Relaxed surfaces of Dy2O3 (P-3m1)

Miller indices refer to the conventional cell with roughly a = 3.7 Å, c = 5.8 Å. A slab's termination, or an adsorbate's site, needn't be the most stable one. Unless it was free, the lattice is the bulk crystal's, which may come from another functional.

A (0001) slab (6 Dy and 9 O atoms), relaxed in r2SCAN+rVV10:
15
Lattice="3.6485 0 0 -1.8243 3.1597 0 0 0 30.9606" pbc="T T F"
O 0 2.106 7.628
Dy 1.824 1.053 8.268
O 0 0 9.717
Dy 0 2.106 11.145
O 1.824 1.053 11.754
O 0 2.106 13.44
Dy 1.824 1.053 14.048
O 0 0 15.48
Dy 0 2.106 16.913
O 1.824 1.053 17.521
O 0 2.106 19.207
Dy 1.824 1.053 19.816
O 0 0 21.244
Dy 0 2.106 22.693
O 1.824 1.053 23.332

A (01-11) slab (12 Dy and 18 O atoms), relaxed in r2SCAN+rVV10:
30
Lattice="3.6485 0 0 -1.8243 6.5779 0 0 0 30.9309" pbc="T T F"
O 1.824 3.676 7.659
Dy 0 4.705 8.313
O 0 0.097 8.65
Dy 1.824 1.75 8.82
O 0 2.795 9.445
O 0 5.245 10.431
Dy 1.824 6.31 11.037
O 1.824 1.511 11.245
Dy 0 3.266 11.564
O 1.824 4.299 12.193
O 0 0.252 13.191
Dy 1.824 1.274 13.848
O 0 3.036 14.105
Dy 1.824 4.808 14.318
O 0 5.852 14.94
O 1.824 1.737 15.991
Dy 0 2.781 16.613
O 1.824 4.553 16.826
Dy 0 6.315 17.083
O 0 0.759 17.74
O 0 3.29 18.738
Dy 1.824 4.323 19.367
O 0 6.078 19.686
Dy 0 1.279 19.893
O 1.824 2.344 20.499
O 1.824 4.794 21.486
Dy 0 5.839 22.111
O 0 0.914 22.281
Dy 1.824 2.884 22.618
O 0 3.912 23.272

A (01-12) slab (24 Dy and 36 O atoms), relaxed in r2SCAN+rVV10:
60
Lattice="7.297 0 0 0 8.5569 0 0 0 28.1223" pbc="T T F"
O 0 5.099 7.773
O 3.649 5.571 7.787
O 0 7.969 7.906
Dy 1.656 6.504 8.068
Dy 5.641 6.504 8.068
Dy 3.649 4.098 9.519
Dy 0 3.91 9.58
O 1.765 5.2 9.81
O 5.532 5.2 9.81
O 1.971 7.904 9.802
O 5.326 7.904 9.802
Dy 0 0.429 9.902
O 1.943 2.418 9.871
O 5.354 2.418 9.871
Dy 3.649 0.677 10.267
Dy 1.836 6.425 11.593
Dy 5.461 6.425 11.593
O 0 7.591 11.7
O 0 1.694 11.892
O 0 4.621 11.932
O 3.649 4.691 11.89
O 3.649 7.621 11.943
O 3.649 1.751 12.126
Dy 1.783 2.906 12.28
Dy 5.514 2.906 12.28
Dy 0 0.166 13.62
Dy 3.649 0.222 13.778
O 1.791 1.366 13.979
O 5.506 1.366 13.979
O 1.791 4.078 14.143
O 5.506 4.078 14.143
O 1.725 7 14.061
O 5.572 7 14.061
Dy 3.649 5.222 14.344
Dy 0 5.278 14.502
Dy 1.783 2.538 15.842
Dy 5.514 2.538 15.842
O 3.649 3.693 15.997
O 0 0.823 16.19
O 3.649 0.753 16.232
O 0 3.75 16.23
O 3.649 6.38 16.179
O 0 6.41 16.422
Dy 1.836 7.576 16.529
Dy 5.461 7.576 16.529
Dy 3.649 4.767 17.855
Dy 0 5.015 18.22
O 1.765 0.245 18.313
O 5.532 0.245 18.313
O 1.943 3.026 18.251
O 5.354 3.026 18.251
O 1.971 6.097 18.32
O 5.326 6.097 18.32
Dy 0 1.534 18.542
Dy 3.649 1.346 18.604
Dy 1.656 7.497 20.054
Dy 5.641 7.497 20.054
O 0 6.032 20.216
O 0 0.345 20.349
O 3.649 8.43 20.335
